Relaxed crystal structures

Ag15BiAl16Te8S24 (P1), no spin, relaxed in r2SCANh:
{"group": "P1", "cell": {"a": 12.544, "b": 11.621, "c": 10.747, "alpha": 73.61, "beta": 89.34, "gamma": 89.56}, "sites": [["Bi", "1a", 0.2668, 0.37, 0.2608], ["Ag", "1a", 0.5408, 0.2933, 0.7949], ["Ag", "1a", 0.7874, 0.1722, 0.3013], ["Ag", "1a", 0.0364, 0.042, 0.7992], ["Ag", "1a", 0.2913, 0.9185, 0.2924], ["Ag", "1a", 0.5417, 0.7981, 0.801], ["Ag", "1a", 0.7895, 0.6701, 0.2941], ["Ag", "1a", 0.0378, 0.5494, 0.792], ["Ag", "1a", 0.2183, 0.3321, 0.6859], ["Ag", "1a", 0.464, 0.192, 0.1859], ["Ag", "1a", 0.7099, 0.0779, 0.7019], ["Ag", "1a", 0.9629, 0.9605, 0.1976], ["Ag", "1a", 0.2155, 0.8397, 0.685], ["Ag", "1a", 0.452, 0.6956, 0.2083], ["Ag", "1a", 0.7099, 0.5725, 0.7076], ["Ag", "1a", 0.9291, 0.4763, 0.21], ["Al", "1a", 0.1762, 0.2648, 0.0674], ["Al", "1a", 0.4207, 0.1304, 0.5658], ["Al", "1a", 0.6663, 0.0019, 0.069], ["Al", "1a", 0.9137, 0.8735, 0.5713], ["Al", "1a", 0.1613, 0.7538, 0.0674], ["Al", "1a", 0.4177, 0.6349, 0.572], ["Al", "1a", 0.6632, 0.5044, 0.0669], ["Al", "1a", 0.9184, 0.3806, 0.5737], ["Al", "1a", 0.0715, 0.1652, 0.4356], ["Al", "1a", 0.3353, 0.0339, 0.9286], ["Al", "1a", 0.5888, 0.9134, 0.4347], ["Al", "1a", 0.8348, 0.7896, 0.9341], ["Al", "1a", 0.0926, 0.6667, 0.4355], ["Al", "1a", 0.333, 0.537, 0.9261], ["Al", "1a", 0.5895, 0.418, 0.4355], ["Al", "1a", 0.8385, 0.2847, 0.9364], ["Te", "1a", 0.2627, 0.537, 0.4887], ["Te", "1a", 0.5019, 0.4045, -0.0081], ["Te", "1a", 0.7559, 0.2814, 0.5001], ["Te", "1a", 0.0099, 0.1557, -0.0086], ["Te", "1a", 0.2527, 0.0466, 0.4772], ["Te", "1a", 0.5009, 0.8976, 0.0041], ["Te", "1a", 0.7519, 0.7719, 0.4994], ["Te", "1a", 0, 0.6515, -0.0041], ["S", "1a", 0.0678, 0.3002, 0.2371], ["S", "1a", 0.3761, 0.1825, 0.7465], ["S", "1a", 0.6277, 0.0584, 0.25], ["S", "1a", 0.8726, 0.9339, 0.7488], ["S", "1a", 0.1236, 0.8119, 0.2468], ["S", "1a", 0.3759, 0.6917, 0.7515], ["S", "1a", 0.623, 0.5619, 0.2477], ["S", "1a", 0.8741, 0.4344, 0.7539], ["S", "1a", 0.292, 0.6062, 0.1026], ["S", "1a", 0.5499, 0.4938, 0.6026], ["S", "1a", 0.7938, 0.3643, 0.1012], ["S", "1a", 0.0511, 0.2424, 0.6037], ["S", "1a", 0.2986, 0.1116, 0.0931], ["S", "1a", 0.5509, 0.9894, 0.6025], ["S", "1a", 0.8019, 0.8672, 0.1014], ["S", "1a", 0.0546, 0.7454, 0.6016], ["S", "1a", 0.471, 0.2863, 0.3992], ["S", "1a", 0.7042, 0.1654, 0.9026], ["S", "1a", 0.948, 0.0362, 0.4049], ["S", "1a", 0.2051, 0.911, 0.8956], ["S", "1a", 0.4552, 0.7962, 0.4024], ["S", "1a", 0.7039, 0.6679, 0.9018], ["S", "1a", 0.9562, 0.5474, 0.4113], ["S", "1a", 0.2022, 0.4206, 0.8854]]}

Ag15Al16SbTe8S24 (P1), no spin, relaxed in r2SCANh:
{"group": "P1", "cell": {"a": 12.634, "b": 11.551, "c": 10.717, "alpha": 74.18, "beta": 88.48, "gamma": 90.22}, "sites": [["Sb", "1a", 0.3525, 0.4691, 0.276], ["Ag", "1a", 0.5338, 0.3116, 0.811], ["Ag", "1a", 0.7975, 0.1722, 0.2958], ["Ag", "1a", 0.0313, 0.0577, 0.7903], ["Ag", "1a", 0.2965, 0.9215, 0.2929], ["Ag", "1a", 0.5284, 0.8042, 0.8113], ["Ag", "1a", 0.8202, 0.6897, 0.2889], ["Ag", "1a", 0.0346, 0.5547, 0.8026], ["Ag", "1a", 0.2181, 0.3124, 0.7008], ["Ag", "1a", 0.4536, 0.1815, 0.2038], ["Ag", "1a", 0.7144, 0.0729, 0.7047], ["Ag", "1a", 0.9523, 0.9383, 0.2071], ["Ag", "1a", 0.2175, 0.8333, 0.6918], ["Ag", "1a", 0.4834, 0.666, 0.2434], ["Ag", "1a", 0.7187, 0.5736, 0.7027], ["Ag", "1a", 0.9445, 0.4313, 0.1996], ["Al", "1a", 0.1532, 0.2554, 0.0632], ["Al", "1a", 0.4238, 0.1276, 0.5742], ["Al", "1a", 0.6525, 0.0047, 0.0673], ["Al", "1a", 0.9204, 0.8775, 0.5668], ["Al", "1a", 0.1465, 0.767, 0.055], ["Al", "1a", 0.4239, 0.6318, 0.5656], ["Al", "1a", 0.6629, 0.5078, 0.0667], ["Al", "1a", 0.9246, 0.3798, 0.5671], ["Al", "1a", 0.0894, 0.167, 0.4247], ["Al", "1a", 0.3293, 0.0341, 0.9352], ["Al", "1a", 0.5925, 0.9154, 0.4372], ["Al", "1a", 0.8252, 0.7897, 0.9279], ["Al", "1a", 0.09, 0.6666, 0.4286], ["Al", "1a", 0.3212, 0.541, 0.922], ["Al", "1a", 0.6049, 0.4182, 0.4369], ["Al", "1a", 0.828, 0.2831, 0.927], ["Te", "1a", 0.2568, 0.5274, 0.5004], ["Te", "1a", 0.4857, 0.409, 0.0184], ["Te", "1a", 0.7635, 0.2745, 0.5015], ["Te", "1a", -0.0103, 0.1465, 0.0011], ["Te", "1a", 0.2602, 0.0379, 0.4884], ["Te", "1a", 0.4848, 0.8878, 0.0258], ["Te", "1a", 0.7568, 0.7776, 0.4961], ["Te", "1a", -0.0161, 0.6516, 0.0067], ["S", "1a", 0.1125, 0.313, 0.2411], ["S", "1a", 0.3818, 0.1815, 0.7563], ["S", "1a", 0.6262, 0.0636, 0.252], ["S", "1a", 0.8749, 0.9336, 0.7467], ["S", "1a", 0.1262, 0.8156, 0.2462], ["S", "1a", 0.3743, 0.6863, 0.7447], ["S", "1a", 0.6632, 0.5581, 0.255], ["S", "1a", 0.8776, 0.4327, 0.7491], ["S", "1a", 0.2791, 0.6391, 0.0687], ["S", "1a", 0.5551, 0.4938, 0.6043], ["S", "1a", 0.7859, 0.3628, 0.0907], ["S", "1a", 0.0568, 0.2438, 0.5957], ["S", "1a", 0.2881, 0.1208, 0.095], ["S", "1a", 0.5534, 0.9884, 0.6086], ["S", "1a", 0.7888, 0.8747, 0.09], ["S", "1a", 0.0549, 0.7418, 0.5995], ["S", "1a", 0.4788, 0.2876, 0.4112], ["S", "1a", 0.6895, 0.1676, 0.8967], ["S", "1a", 0.9587, 0.0401, 0.4009], ["S", "1a", 0.1921, 0.9272, 0.888], ["S", "1a", 0.4593, 0.7976, 0.4034], ["S", "1a", 0.6928, 0.6695, 0.8946], ["S", "1a", 0.9648, 0.5405, 0.3981], ["S", "1a", 0.1939, 0.4154, 0.8892]]}

Ag15BiAl16Te8S24 (P1), relaxed in r2SCANh:
{"group": "P1", "cell": {"a": 12.634, "b": 11.567, "c": 10.732, "alpha": 74.13, "beta": 88.43, "gamma": 90.26}, "sites": [["Bi", "1a", 0.3514, 0.4658, 0.2777], ["Ag", "1a", 0.5338, 0.3114, 0.8111], ["Ag", "1a", 0.797, 0.173, 0.2967], ["Ag", "1a", 0.0308, 0.0581, 0.79], ["Ag", "1a", 0.296, 0.9216, 0.2931], ["Ag", "1a", 0.5293, 0.8031, 0.8126], ["Ag", "1a", 0.8202, 0.6899, 0.2888], ["Ag", "1a", 0.0346, 0.5552, 0.8024], ["Ag", "1a", 0.2179, 0.31, 0.7027], ["Ag", "1a", 0.4541, 0.1792, 0.2007], ["Ag", "1a", 0.7141, 0.0735, 0.7047], ["Ag", "1a", 0.9529, 0.9379, 0.2073], ["Ag", "1a", 0.2181, 0.8329, 0.692], ["Ag", "1a", 0.4854, 0.6688, 0.2433], ["Ag", "1a", 0.7183, 0.5728, 0.7023], ["Ag", "1a", 0.9441, 0.4325, 0.2002], ["Al", "1a", 0.1526, 0.2549, 0.0628], ["Al", "1a", 0.4245, 0.1259, 0.5748], ["Al", "1a", 0.6528, 0.0045, 0.0673], ["Al", "1a", 0.9196, 0.8779, 0.567], ["Al", "1a", 0.1465, 0.767, 0.0544], ["Al", "1a", 0.4235, 0.6319, 0.5651], ["Al", "1a", 0.6632, 0.5075, 0.0669], ["Al", "1a", 0.925, 0.38, 0.5674], ["Al", "1a", 0.089, 0.1665, 0.4249], ["Al", "1a", 0.329, 0.0338, 0.9348], ["Al", "1a", 0.5926, 0.915, 0.4376], ["Al", "1a", 0.825, 0.7896, 0.9278], ["Al", "1a", 0.0896, 0.6672, 0.4296], ["Al", "1a", 0.3208, 0.5416, 0.9202], ["Al", "1a", 0.6048, 0.4179, 0.4367], ["Al", "1a", 0.828, 0.2832, 0.9271], ["Te", "1a", 0.2544, 0.5283, 0.5064], ["Te", "1a", 0.4852, 0.4093, 0.0185], ["Te", "1a", 0.764, 0.275, 0.5021], ["Te", "1a", -0.0107, 0.1461, 0.0009], ["Te", "1a", 0.2601, 0.0379, 0.4884], ["Te", "1a", 0.485, 0.8883, 0.0254], ["Te", "1a", 0.7566, 0.7772, 0.4961], ["Te", "1a", -0.0163, 0.6517, 0.0065], ["S", "1a", 0.1112, 0.3121, 0.2406], ["S", "1a", 0.3822, 0.1809, 0.756], ["S", "1a", 0.6267, 0.063, 0.2521], ["S", "1a", 0.8743, 0.9337, 0.7468], ["S", "1a", 0.1264, 0.815, 0.246], ["S", "1a", 0.3754, 0.6868, 0.7441], ["S", "1a", 0.6637, 0.5577, 0.2549], ["S", "1a", 0.8778, 0.4327, 0.7493], ["S", "1a", 0.2797, 0.641, 0.065], ["S", "1a", 0.5543, 0.4933, 0.6038], ["S", "1a", 0.786, 0.3625, 0.0908], ["S", "1a", 0.0569, 0.2438, 0.5953], ["S", "1a", 0.2875, 0.1204, 0.0944], ["S", "1a", 0.5539, 0.9869, 0.6097], ["S", "1a", 0.7888, 0.8745, 0.0898], ["S", "1a", 0.0542, 0.743, 0.5997], ["S", "1a", 0.4829, 0.2829, 0.4111], ["S", "1a", 0.6895, 0.1678, 0.897], ["S", "1a", 0.9581, 0.0401, 0.4008], ["S", "1a", 0.1917, 0.9276, 0.8875], ["S", "1a", 0.459, 0.7983, 0.4036], ["S", "1a", 0.6932, 0.6688, 0.8946], ["S", "1a", 0.9648, 0.5409, 0.3986], ["S", "1a", 0.1934, 0.4151, 0.8895]]}
